Relaxed surfaces of Sc2Ni12P7 (P-6)

Miller indices refer to the conventional cell with roughly a = 9.1 Å, c = 3.6 Å. A slab's termination, or an adsorbate's site, needn't be the most stable one. Unless it was free, the lattice is the bulk crystal's, which may come from another functional.

A (10-10) slab (24 Ni, 14 P and 4 Sc atoms), relaxed in r2SCAN with the first 21 atoms held:
42
Lattice="3.5745 0 0 0 8.9196 0 0 0 29.188" pbc="T T F"
P 0 1.39 6.249
Ni 1.787 3.12 6.468
P 0 4.419 6.766
Ni 1.787 5.63 6.771
Ni 0 8.205 6.953
Ni 1.787 0.852 7.564
P 1.787 7.526 8.004
Ni 0 2.598 8.125
Ni 0 6.13 8.337
Ni 1.787 4.325 9.138
P 1.787 2.11 9.424
Sc 0 0 9.745
Ni 1.787 6.625 10.129
P 0 5.249 10.357
Ni 0 3.081 10.533
Ni 1.787 1.48 11.539
P 1.787 8.135 11.72
Ni 0 6.696 12.019
Sc 1.787 4.46 12.319
P 0 2.366 12.617
Ni 0 0.15 12.763
Ni 1.787 7.529 13.923
P 0 5.753 13.977
Ni 1.787 1.533 14.213
Ni 0 3.589 14.42
P 0 0.017 14.904
Ni 1.787 5.259 15.276
P 1.787 3.148 15.827
Ni 0 6.993 15.794
Ni 0 1.774 16.137
Ni 1.787 8.779 16.611
P 1.787 6.542 17.142
Sc 0 4.493 17.513
Ni 1.787 2.208 17.866
P 0 0.77 18.109
Ni 0 7.488 18.199
Ni 1.787 6.001 19.301
Ni 0 2.336 19.579
P 1.787 3.612 19.685
Sc 1.787 8.844 19.883
Ni 0 4.685 20.277
P 0 6.904 20.356

A (10-10) slab (24 Ni, 14 P and 4 Sc atoms), relaxed in r2SCAN with the first 21 atoms held:
42
Lattice="3.5745 0 0 0 8.9196 0 0 0 29.188" pbc="T T F"
P 0 6.906 6.32
Ni 0 4.683 6.416
Sc 1.787 8.855 6.813
P 1.787 3.61 7.018
Ni 0 2.336 7.129
Ni 1.787 6.003 7.378
Ni 0 7.493 8.473
P 0 0.773 8.604
Ni 1.787 2.203 8.848
Sc 0 4.487 9.182
P 1.787 6.543 9.529
Ni 1.787 8.779 10.098
Ni 0 1.77 10.598
P 1.787 3.142 10.886
Ni 0 6.999 10.858
Ni 1.787 5.274 11.398
P 0 0 11.794
Ni 0 3.602 12.281
Ni 1.787 1.539 12.52
P 0 5.765 12.704
Ni 1.787 7.521 12.763
Ni 0 0.13 13.931
P 0 2.348 14.045
Sc 1.787 4.444 14.365
Ni 0 6.675 14.712
P 1.787 8.116 14.983
Ni 1.787 1.458 15.148
Ni 0 3.038 16.107
P 0 5.218 16.354
Ni 1.787 6.67 16.634
Sc 0 0.007 16.935
P 1.787 2.1 17.253
Ni 1.787 4.317 17.519
Ni 0 6.124 18.374
Ni 0 2.614 18.542
P 1.787 7.532 18.716
Ni 1.787 0.86 19.124
Ni 0 8.217 19.748
P 0 4.413 19.934
Ni 1.787 5.623 19.931
Ni 1.787 3.115 20.214
P 0 1.411 20.43

A (10-10) slab with F added as an adsorbate (1 F, 48 Ni, 28 P and 8 Sc atoms), relaxed in r2SCAN with the first 42 atoms held:
85
Lattice="7.1489 0 0 0 8.9196 0 0 0 29.188" pbc="T T F"
P 0 1.39 6.249
P 3.574 1.39 6.249
Ni 1.787 3.12 6.468
Ni 5.362 3.12 6.468
P 0 4.419 6.766
P 3.574 4.419 6.766
Ni 1.787 5.63 6.771
Ni 5.362 5.63 6.771
Ni 0 8.205 6.953
Ni 3.574 8.205 6.953
Ni 1.787 0.852 7.564
Ni 5.362 0.852 7.564
P 1.787 7.526 8.004
P 5.362 7.526 8.004
Ni 0 2.598 8.125
Ni 3.574 2.598 8.125
Ni 0 6.13 8.337
Ni 3.574 6.13 8.337
Ni 1.787 4.325 9.138
Ni 5.362 4.325 9.138
P 1.787 2.11 9.424
P 5.362 2.11 9.424
Sc 0 0 9.745
Sc 3.574 0 9.745
Ni 1.787 6.625 10.129
Ni 5.362 6.625 10.129
P 0 5.249 10.357
P 3.574 5.249 10.357
Ni 0 3.081 10.533
Ni 3.574 3.081 10.533
Ni 1.787 1.48 11.539
Ni 5.362 1.48 11.539
P 1.787 8.135 11.72
P 5.362 8.135 11.72
Ni 0 6.696 12.019
Ni 3.574 6.696 12.019
Sc 1.787 4.46 12.319
Sc 5.362 4.46 12.319
P 0 2.366 12.617
P 3.574 2.366 12.617
Ni 0 0.15 12.763
Ni 3.574 0.15 12.763
Ni 1.783 7.527 13.925
Ni 5.366 7.527 13.925
P 0 5.752 13.981
P 3.574 5.754 13.98
Ni 1.798 1.533 14.204
Ni 5.351 1.533 14.204
Ni 0 3.592 14.415
Ni 3.574 3.588 14.423
P 0 0.012 14.895
P 3.574 0.028 14.902
Ni 1.789 5.266 15.288
Ni 5.36 5.266 15.288
P 1.792 3.149 15.827
P 5.357 3.149 15.827
Ni 0 6.992 15.804
Ni 3.574 7.006 15.798
Ni 0 1.788 16.107
Ni 3.574 1.77 16.159
Ni 1.779 8.776 16.576
Ni 5.37 8.776 16.576
P 1.793 6.56 17.144
P 5.356 6.56 17.144
Sc 0 4.48 17.528
Sc 3.574 4.489 17.494
Ni 1.794 2.19 17.881
Ni 5.355 2.19 17.881
P 0 0.771 18.029
P 3.574 0.77 18.164
Ni 0 7.516 18.213
Ni 3.574 7.52 18.211
Ni 1.803 6.001 19.288
Ni 5.346 6.001 19.288
Ni 0 2.406 19.509
Ni 3.574 2.354 19.602
P 1.808 3.665 19.637
P 5.341 3.665 19.637
Sc 1.675 8.903 20.021
Sc 5.474 8.903 20.021
Ni 0 4.68 20.269
Ni 3.574 4.725 20.309
P 0 6.828 20.334
P 3.574 6.965 20.36
F 0 0.794 21.086

A (10-10) slab with F added as an adsorbate (1 F, 48 Ni, 28 P and 8 Sc atoms), relaxed in r2SCAN with the first 42 atoms held:
85
Lattice="7.1489 0 0 0 8.9196 0 0 0 29.188" pbc="T T F"
P 0 1.39 6.249
P 3.574 1.39 6.249
Ni 1.787 3.12 6.468
Ni 5.362 3.12 6.468
P 0 4.419 6.766
P 3.574 4.419 6.766
Ni 1.787 5.63 6.771
Ni 5.362 5.63 6.771
Ni 0 8.205 6.953
Ni 3.574 8.205 6.953
Ni 1.787 0.852 7.564
Ni 5.362 0.852 7.564
P 1.787 7.526 8.004
P 5.362 7.526 8.004
Ni 0 2.598 8.125
Ni 3.574 2.598 8.125
Ni 0 6.13 8.337
Ni 3.574 6.13 8.337
Ni 1.787 4.325 9.138
Ni 5.362 4.325 9.138
P 1.787 2.11 9.424
P 5.362 2.11 9.424
Sc 0 0 9.745
Sc 3.574 0 9.745
Ni 1.787 6.625 10.129
Ni 5.362 6.625 10.129
P 0 5.249 10.357
P 3.574 5.249 10.357
Ni 0 3.081 10.533
Ni 3.574 3.081 10.533
Ni 1.787 1.48 11.539
Ni 5.362 1.48 11.539
P 1.787 8.135 11.72
P 5.362 8.135 11.72
Ni 0 6.696 12.019
Ni 3.574 6.696 12.019
Sc 1.787 4.46 12.319
Sc 5.362 4.46 12.319
P 0 2.366 12.617
P 3.574 2.366 12.617
Ni 0 0.15 12.763
Ni 3.574 0.15 12.763
Ni 1.787 7.526 13.92
Ni 5.362 7.536 13.924
P 0.002 5.747 13.976
P 3.572 5.747 13.976
Ni 1.787 1.531 14.207
Ni 5.362 1.527 14.219
Ni 0 3.584 14.421
Ni 3.574 3.584 14.421
P 3.576 0.02 14.904
P 7.148 0.02 14.904
Ni 1.787 5.257 15.285
Ni 5.362 5.26 15.272
P 1.787 3.145 15.827
P 5.362 3.149 15.833
Ni 0.004 6.994 15.786
Ni 3.57 6.994 15.786
Ni 0.004 1.776 16.144
Ni 3.57 1.776 16.144
Ni 1.787 8.778 16.589
Ni 5.362 8.78 16.595
P 1.787 6.553 17.146
P 5.362 6.555 17.124
Sc 3.576 4.495 17.507
Sc 7.148 4.495 17.507
Ni 1.787 2.198 17.877
Ni 5.362 2.186 17.867
P 0.014 0.765 18.121
P 3.561 0.765 18.121
Ni -0.001 7.496 18.189
Ni 3.575 7.496 18.189
Ni 1.787 6.015 19.314
Ni 5.362 5.993 19.264
Ni 0 2.375 19.545
Ni 3.575 2.375 19.545
P 1.787 3.663 19.65
P 5.362 3.628 19.674
Sc 5.362 8.835 19.88
Sc 1.787 8.908 20.141
Ni 3.581 4.7 20.276
Ni 7.143 4.7 20.276
P 3.596 6.901 20.339
P 7.127 6.901 20.339
F 1.787 0.715 21.832
